Relaxed crystal structures

Ge2Si2IBr (P3m1), relaxed in rev-vdW-DF2:
{"group": "P3m1", "cell": {"a": 3.993, "c": 11.807}, "sites": [["Ge", "1a", 0, 0, 0.1047], ["Ge", "1a", 0, 0, 0.8949], ["Si", "1b", "1/3", "2/3", 0.1693], ["Si", "1c", "2/3", "1/3", 0.8299], ["Br", "1b", "1/3", "2/3", 0.3605], ["I", "1c", "2/3", "1/3", 0.6208]]}

GeSiBr (P63/mmc), relaxed in rev-vdW-DF2:
{"group": "P6_3/mmc", "cell": {"a": 3.962, "c": 22.991}, "sites": [["Ge", "4e", 0, 0, 0.1959], ["Si", "4f", "1/3", "2/3", 0.1622], ["Br", "4f", "1/3", "2/3", 0.0644]]}

GeSiBr (P-3m1), relaxed in rev-vdW-DF2:
{"group": "P-3m1", "cell": {"a": 3.971, "c": 22.956}, "sites": [["Ge", "2d", "1/3", "2/3", 0.0186], ["Ge", "2d", "1/3", "2/3", 0.1263], ["Si", "2c", 0, 0, 0.1597], ["Br", "2c", 0, 0, 0.2578], ["Br", "2d", "2/3", "1/3", 0.3865], ["Si", "2d", "2/3", "1/3", 0.4847]]}

Ge2Si2BrCl (P-3m1), relaxed in rev-vdW-DF2:
{"group": "P-3m1", "cell": {"a": 3.964, "c": 22.47}, "sites": [["Ge", "2d", "1/3", "2/3", 0.0191], ["Ge", "2d", "1/3", "2/3", 0.1289], ["Si", "2c", 0, 0, 0.1631], ["Cl", "2c", 0, 0, 0.2557], ["Br", "2d", "2/3", "1/3", 0.3841], ["Si", "2d", "2/3", "1/3", 0.4844]]}

GeSiBr (P63/mmc), relaxed in r2SCAN:
{"group": "P6_3/mmc", "cell": {"a": 3.948, "c": 23.233}, "sites": [["Ge", "4e", 0, 0, 0.1968], ["Si", "4f", "1/3", "2/3", 0.1636], ["Br", "4f", "1/3", "2/3", 0.0678]]}
